Relaxed surfaces of Ti8GaC4 (I4/m)

Miller indices refer to the conventional cell with roughly a = 10.6 Å, c = 3.1 Å. A slab's termination, or an adsorbate's site, needn't be the most stable one. Unless it was free, the lattice is the bulk crystal's, which may come from another functional.

A (100) slab with S added as an adsorbate (32 C, 8 Ga, 1 S and 64 Ti atoms), relaxed in r2SCAN with the first 54 atoms held:
105
Lattice="6.2216 0 0 0 21.1047 0 0 0 25.2524" pbc="T T F"
Ti 0 14.151 6.485
Ti 3.111 14.151 6.485
Ti 0 3.467 6.611
Ti 3.111 3.467 6.611
Ga 0 0.199 6.676
Ga 3.111 0.199 6.676
Ti 1.555 16.342 7.374
Ti 4.666 16.342 7.374
Ti 1.555 5.839 7.476
Ti 4.666 5.839 7.476
C 0 17.734 7.456
C 3.111 17.734 7.456
Ti 1.555 19.184 7.539
Ti 4.666 19.184 7.539
C 0 7.244 7.56
C 3.111 7.244 7.56
Ti 1.555 8.647 7.742
Ti 4.666 8.647 7.742
C 1.555 14.232 7.82
C 4.666 14.232 7.82
C 1.555 3.784 7.934
C 4.666 3.784 7.934
Ti 1.555 12.123 8.107
Ti 4.666 12.123 8.107
Ti 1.555 1.732 8.251
Ti 4.666 1.732 8.251
Ti 0 14.343 9.28
Ti 3.111 14.343 9.28
Ti 0 3.877 9.417
Ti 3.111 3.877 9.417
C 0 12.23 9.495
C 3.111 12.23 9.495
Ti 0 17.81 9.61
Ti 3.111 17.81 9.61
C 1.555 19.241 9.615
C 4.666 19.241 9.615
C 0 1.768 9.675
C 3.111 1.768 9.675
Ti 0 20.716 9.668
Ti 3.111 20.716 9.668
Ti 0 7.187 9.762
Ti 3.111 7.187 9.762
C 1.555 8.627 9.771
C 4.666 8.627 9.771
Ti 0 10.101 9.756
Ti 3.111 10.101 9.756
Ti 1.555 12.379 10.911
Ti 4.666 12.379 10.911
Ti 1.555 1.761 11.047
Ti 4.666 1.761 11.047
Ga 1.555 15.819 11.268
Ga 4.666 15.819 11.268
Ga 1.555 5.286 11.485
Ga 4.666 5.286 11.485
Ti 1.555 19.344 11.704
Ti 4.667 19.344 11.704
Ti 1.56 8.736 11.839
Ti 4.662 8.736 11.839
Ti 0 10.996 13.008
Ti 3.111 11.011 12.974
C 1.551 12.47 12.991
C 4.67 12.47 12.991
Ti 0 13.915 12.973
Ti 3.111 13.912 13.003
Ti 0 0.392 13.079
Ti 3.111 0.392 13.08
C 1.556 1.868 13.136
C 4.665 1.868 13.136
Ti 0 3.293 13.138
Ti 3.111 3.297 13.144
C 0 19.348 13.076
C 3.111 19.344 13.075
C 0 8.831 13.219
C 3.111 8.886 13.25
Ti 0 17.244 13.333
Ti 3.111 17.235 13.337
Ti 0 6.747 13.493
Ti 3.111 6.763 13.478
Ti 1.556 19.388 14.498
Ti 4.666 19.388 14.498
Ti 1.557 8.98 14.643
Ti 4.664 8.98 14.643
C 1.552 17.339 14.817
C 4.67 17.339 14.817
C 1.552 6.875 14.945
C 4.669 6.875 14.945
Ti 1.541 12.488 15.036
Ti 4.681 12.488 15.036
C 0 13.931 15.147
Ti 1.555 1.92 15.212
Ti 4.666 1.92 15.212
C 3.111 13.886 15.228
C 0 3.36 15.29
C 3.111 3.37 15.3
Ti 1.569 15.292 15.289
Ti 4.652 15.292 15.289
Ti 1.545 4.764 15.385
Ti 4.677 4.764 15.385
S 0 10.664 15.663
Ti 0 17.662 16.144
Ti 3.111 17.653 16.143
Ga 0 20.912 16.082
Ga 3.111 20.908 16.082
Ti 0 6.873 16.306
Ti 3.111 6.956 16.274

A (211) slab (16 C, 4 Ga and 32 Ti atoms), relaxed in r2SCAN:
52
Lattice="7.622 0 0 -0.9522 8.7489 0 0 0 24.7101" pbc="T T F"
Ti 1.951 2.62 7.567
Ti 2.39 5.508 7.703
Ti 1.679 8.461 7.685
C 0.743 4.235 7.86
C 3.483 1.455 8.297
C 3.159 7.306 8.395
Ti 6.954 2.919 8.605
Ti -0.373 5.797 8.576
Ga -0.882 8.728 8.663
C 5.673 4.499 8.934
Ti 4.06 3.256 9.27
Ti 4.824 0.285 9.387
Ti 4.466 6.132 9.554
Ti 1.505 4.225 9.955
Ti 2.107 1.334 10.051
Ti 1.799 7.134 10.106
C 0.243 5.808 10.582
C 2.852 3.061 11.036
Ti 6.335 4.45 11.016
C 3.519 0.143 11.063
Ga 6.992 1.531 11.093
Ti 6.644 7.416 11.137
C 5.095 6.085 11.558
Ti 4.228 1.871 12.024
Ti 3.515 4.796 11.999
Ti 3.854 7.675 12.14
Ti 0.911 5.844 12.57
Ti 1.49 2.899 12.686
Ti 1.251 8.723 12.711
C -0.329 7.434 13.152
Ga 6.347 3.239 13.617
C 2.199 4.627 13.647
Ti 5.743 6.103 13.573
Ti 7.004 0.32 13.694
C 2.866 1.709 13.674
C 4.523 7.711 14.128
Ti 2.966 6.385 14.604
Ti 3.61 3.436 14.659
Ti 4.212 0.545 14.755
Ti 0.3 7.387 15.156
Ti 0.894 4.485 15.323
Ti 1.658 1.514 15.44
C 0.045 0.271 15.776
Ga 5.647 4.792 16.047
Ti 6.386 1.851 16.105
Ti 5.138 7.722 16.134
C 1.606 6.213 16.315
C 2.234 3.315 16.413
C 4.975 0.535 16.85
Ti 3.086 5.058 17.025
Ti 2.375 8.012 17.007
Ti 3.767 2.15 17.143

A (310) slab (16 C, 4 Ga and 32 Ti atoms), relaxed in r2SCAN:
52
Lattice="3.1108 0 0 1.5554 16.6848 0 0 0 28.253" pbc="T T F"
Ti 1.555 13.17 7.345
Ti 3.111 10.907 8.17
Ti 1.555 5.47 8.586
C 3.111 6.823 8.604
C 3.111 12.911 8.675
Ti 3.111 15.023 8.95
Ti 1.555 8.236 9.048
C 1.555 16.346 9.356
C 1.555 10.383 9.474
Ga 3.111 3.383 9.647
Ti 1.555 1.029 9.855
Ti 1.555 12.471 10.06
Ti 3.111 6.545 10.771
Ti 3.111 9.989 10.844
Ti 1.555 15.759 11.448
Ti 1.555 4.262 11.72
C 1.555 0.452 11.841
C 1.555 6.232 12.221
Ti 3.111 1.841 12.283
Ga 3.111 13.349 12.349
Ti 1.555 8.251 12.554
C 3.111 9.616 12.92
C 3.111 3.819 13.067
Ti 1.555 10.988 13.283
Ti 3.111 5.86 13.594
Ti 1.555 0.026 13.895
Ti 1.555 3.311 14.358
Ti 1.555 14.162 14.659
Ti 3.111 9.033 14.97
C 1.555 16.202 15.186
C 1.555 10.406 15.333
Ti 3.111 11.77 15.699
Ga 1.555 6.672 15.904
Ti 3.111 1.496 15.97
C 3.111 13.789 16.032
C 1.555 2.885 16.412
Ti 3.111 15.76 16.533
Ti 3.111 4.263 16.805
Ti 1.555 10.033 17.409
Ti 1.555 13.476 17.483
Ti 3.111 7.551 18.193
Ti 1.555 2.308 18.398
Ga 1.555 16.639 18.606
C 3.111 9.639 18.779
C 3.111 3.675 18.897
Ti 3.111 11.785 19.205
Ti 1.555 4.998 19.303
C 1.555 7.111 19.578
C 1.555 13.199 19.649
Ti 3.111 14.552 19.667
Ti 1.555 9.115 20.083
Ti 3.111 6.852 20.908

A (130) slab (16 C, 4 Ga and 32 Ti atoms), relaxed in r2SCAN with the first 19 atoms held:
52
Lattice="3.1108 0 0 1.5554 16.6848 0 0 0 27.9043" pbc="T T F"
Ti 1.555 5.953 11.693
Ga 0 0 11.926
Ti 3.111 10.732 12.16
C 1.555 4.049 12.55
C 1.555 9.387 12.638
Ti 1.555 13.114 12.647
Ti 3.111 8.057 13.166
Ti 1.555 2.098 13.309
Ti 3.111 4.576 13.88
Ti 3.111 15.302 14.024
Ti 1.555 10.245 14.543
C 3.111 2.625 14.64
C 1.555 13.971 14.551
Ti 3.111 12.627 15.029
Ga 1.555 6.674 15.263
Ti 3.111 0.721 15.497
C 3.111 10.723 15.887
Ti 1.555 3.103 15.984
C 3.111 16.061 15.975
Ti 3.111 1.608 7.279
C 1.555 0.268 7.684
Ti 3.111 13.15 7.909
Ti 1.555 15.605 7.922
Ti 1.555 3.633 8.437
Ga 3.111 10.124 9.057
C 1.555 13.911 9.072
C 3.111 2.428 9.163
Ti 3.111 6.259 9.392
Ti 1.555 1.112 9.732
C 1.555 4.989 9.88
Ti 1.555 12.098 10.049
Ti 3.111 14.556 10.413
Ti 1.555 8.597 10.721
Ti 3.111 3.656 10.954
C 3.111 7.276 11.202
C 3.111 12.682 11.35
Ti 1.555 14.735 16.48
Ti 3.111 8.79 16.733
Ti 1.555 11.261 17.205
Ti 3.111 5.364 17.378
Ti 1.555 0.18 17.902
C 1.555 4.022 17.852
C 1.555 9.334 18.104
Ti 3.111 2.648 18.431
Ga 3.111 13.283 18.377
Ti 1.555 7.455 19.124
C 3.111 0.648 19.341
Ti 3.111 9.963 19.296
C 3.111 6.091 19.456
Ti 1.555 15.273 19.617
Ti 1.555 4.697 19.763
Ti 1.555 1.333 20.421

A (110) slab (16 C, 4 Ga and 32 Ti atoms), relaxed in r2SCAN:
52
Lattice="3.1108 0 0 0 14.9233 0 0 0 29.6233" pbc="T T F"
Ti 1.555 2.182 7.709
Ga 0 14.907 7.809
Ti 0 9.544 7.93
C 0 3.335 8.404
C 1.555 10.759 8.385
Ti 0 11.987 9.242
Ti 1.555 4.366 9.423
Ti 0 7.135 9.905
Ti 1.555 14.474 9.943
Ti 0 2.059 10.216
Ti 1.555 9.619 10.282
C 1.555 6.031 10.779
C 0 13.417 10.921
C 1.555 1.08 11.328
C 0 8.569 11.351
Ti 0 5.002 11.787
Ti 1.555 12.34 11.751
Ti 0 0.089 12.341
Ti 1.555 7.541 12.318
Ti 1.555 2.696 12.636
Ti 0 10.049 12.784
C 0 3.812 13.531
C 1.555 11.256 13.533
Ti 1.555 4.944 14.427
Ti 0 12.42 14.405
Ga 0 7.481 14.78
Ga 1.555 14.904 14.843
Ti 0 2.518 15.196
Ti 1.555 9.965 15.218
C 1.555 3.649 16.092
C 0 11.129 16.091
Ti 1.555 12.336 16.84
Ti 0 4.765 16.987
Ti 1.555 7.372 17.282
Ti 0 14.844 17.306
Ti 1.555 2.46 17.836
Ti 0 10.045 17.872
C 0 6.382 18.295
C 1.555 13.816 18.272
C 1.555 8.967 18.702
C 0 1.431 18.844
Ti 0 12.766 19.342
Ti 1.555 5.402 19.407
Ti 1.555 0.327 19.718
Ti 0 7.91 19.68
Ti 0 3.095 20.201
Ti 1.555 10.398 20.381
C 1.555 4.127 21.219
C 0 11.626 21.238
Ti 1.555 12.841 21.693
Ga 1.555 7.478 21.814
Ti 0 5.279 21.914

A (411) slab (24 C, 6 Ga and 48 Ti atoms), relaxed in r2SCAN with the first 29 atoms held:
78
Lattice="8.8006 0 0 -4.1235 9.9577 0 0 0 26.9483" pbc="T T F"
Ti 2.94 0.226 11.303
Ga 0 0 11.498
Ti 1.737 9.731 11.693
C 3.019 2.189 12.083
Ti -0.04 7.54 12.147
Ti 5.755 7.32 12.28
C -1.412 5.983 12.377
Ti 0.251 4.685 12.463
Ti 2.777 7.019 12.509
C 4.439 5.722 12.595
Ti 6.073 4.384 12.692
Ti 3.067 4.165 12.825
C 0.008 9.515 12.889
Ti 1.29 1.973 13.279
Ga 7.151 1.747 13.474
Ti 4.211 1.52 13.669
C 1.37 3.936 14.059
Ti -1.689 9.286 14.123
Ti 4.106 9.067 14.257
Ti -1.398 6.432 14.44
C -3.061 7.729 14.354
Ti 1.127 8.766 14.485
C 2.79 7.468 14.571
Ti 4.424 6.131 14.668
Ti 1.418 5.911 14.802
C 2.482 1.304 14.865
Ti -0.359 3.72 15.256
Ga 5.502 3.493 15.451
Ti 2.562 3.267 15.646
Ti 1.998 6.842 7.494
Ga -0.535 6.279 7.944
C 2.213 8.707 8.15
C 1.78 2.387 8.325
Ti 3.123 4.031 8.304
Ti 0.228 3.745 8.402
Ti 6.125 3.593 8.54
Ti 3.375 1.178 8.582
C 7.649 2.207 8.564
Ti 6.276 0.692 8.802
C 3.308 6.028 8.811
Ti 0.462 0.934 8.885
Ti 0.495 8.396 9.375
Ti 3.387 7.982 9.694
Ga -2.284 8.134 9.689
C 4.641 0.438 10.063
Ti 1.589 5.761 10.142
Ti -1.388 5.52 10.354
Ti 1.862 2.869 10.493
C 0.223 4.178 10.455
Ti 4.407 5.342 10.495
C 6.04 3.999 10.563
Ti 4.65 2.436 10.749
Ti 7.665 2.593 10.734
C 1.682 7.77 10.921
C -0.312 5.676 16.016
Ti 6.639 0.908 16.209
Ti 0.847 1.068 16.188
Ti 3.647 0.624 16.445
C 4.131 9.448 16.384
Ti -3.041 8.1 16.452
C 1.166 9.252 16.511
Ti 2.759 7.911 16.639
Ti -0.214 7.683 16.791
C 0.877 3.084 16.889
Ga 3.823 5.184 17.232
Ti -2.002 5.456 17.278
Ti 0.911 5.093 17.542
Ti 5.043 2.576 18.048
Ti -0.779 2.856 18.129
C -1.939 7.419 18.13
Ti 8.236 0.004 18.383
C 6.66 1.312 18.378
Ti 2.14 2.319 18.353
Ti 1.166 9.709 18.525
C 3.747 1.102 18.601
Ti -1.727 9.414 18.65
C -0.741 4.808 18.803
Ti -0.555 6.705 19.357

A (301) slab (20 C, 5 Ga and 40 Ti atoms), relaxed in r2SCAN with the first 26 atoms held:
65
Lattice="8.8006 0 0 2.4741 8.4456 0 0 0 25.5651" pbc="T T F"
C 6.089 2.222 11.057
C 9.038 2.517 11.224
Ti 3.067 0.222 12.01
Ti 6.073 0.425 12.169
Ti 4.426 2.759 12.241
Ti 5.036 5.712 12.162
C 3.844 7.433 12.231
Ga 7.976 5.975 12.306
Ti 0.251 0.745 12.37
Ti 7.404 3.079 12.442
C 3.307 4.516 12.381
Ti 2.115 6.237 12.449
Ti 1.61 3.281 12.601
C 4.439 0.986 13.387
C 7.389 1.282 13.555
Ti 3.892 7.433 14.341
Ti 3.387 4.477 14.492
Ti 6.898 7.635 14.499
Ti 2.777 1.523 14.571
Ga 6.326 4.739 14.636
C 2.195 6.197 14.561
C 1.658 3.281 14.711
Ti 9.876 7.955 14.701
Ti 5.755 1.843 14.772
Ti 9.266 5.001 14.779
Ti 8.761 2.045 14.931
Ti 6.357 2.553 7.414
C 4.686 1.379 7.464
Ti 9.355 2.898 7.568
Ti 7.618 5.171 7.603
C 6.599 6.942 7.636
Ti 8.303 8.129 7.699
Ga 0.046 0.097 7.824
Ti 3.007 0.218 7.825
Ti 3.583 3.197 7.777
Ti 1.908 5.687 7.956
Ti 4.846 5.744 7.97
C 7.727 3.421 8.701
C 1.866 3.809 8.847
Ti 4.744 1.436 9.671
Ti 7.707 1.661 9.848
Ti 6.057 3.968 9.845
Ti 6.714 6.903 9.837
C 3.031 0.207 9.912
Ti 1.887 1.975 9.962
Ti 9.028 4.327 10.095
C 4.965 5.728 10.062
Ga 9.656 7.245 10.082
Ti 3.798 7.446 10.115
Ti 3.248 4.523 10.254
C 5.276 8.179 15.74
C 5.747 0.077 15.894
Ti 2.236 6.159 16.687
Ti 1.671 3.252 16.796
Ga 4.608 3.369 16.776
Ti 1.13 0.336 16.868
Ti 7.637 3.779 16.965
C 9.319 4.925 16.985
Ti 5.267 6.409 17.003
Ti 8.322 6.727 16.966
Ti 4.118 0.549 17.073
C 8.772 2.106 17.136
Ti 7.122 0.926 17.182
C 3.589 7.046 17.742
C 6.764 7.242 17.992

A (100) slab (8 C, 2 Ga and 16 Ti atoms), relaxed in r2SCAN with the first 11 atoms held:
26
Lattice="3.1108 0 0 0 10.5524 0 0 0 24.8069" pbc="T T F"
Ti 0 3.724 10.651
C 0 1.632 10.754
C 1.555 8.68 10.994
Ti 0 10.107 10.965
Ti 0 7.251 11.074
Ti 1.555 1.661 12.181
Ga 1.555 5.276 12.626
Ti 1.555 8.892 13.072
Ti 0 3.301 14.179
Ti 0 0.445 14.287
C 1.555 1.872 14.258
Ti 0 3.437 7.824
Ga 0 0.018 7.867
Ti 1.555 5.746 8.793
C 0 7.109 8.883
Ti 1.555 8.55 8.915
C 1.555 3.685 9.164
Ti 1.555 1.616 9.373
C 0 8.876 14.494
Ti 0 6.772 14.623
Ti 1.555 8.945 15.892
C 1.555 6.838 16.073
Ti 1.555 1.922 16.275
C 0 3.321 16.384
Ti 1.555 4.735 16.442
Ti 0 6.892 17.424
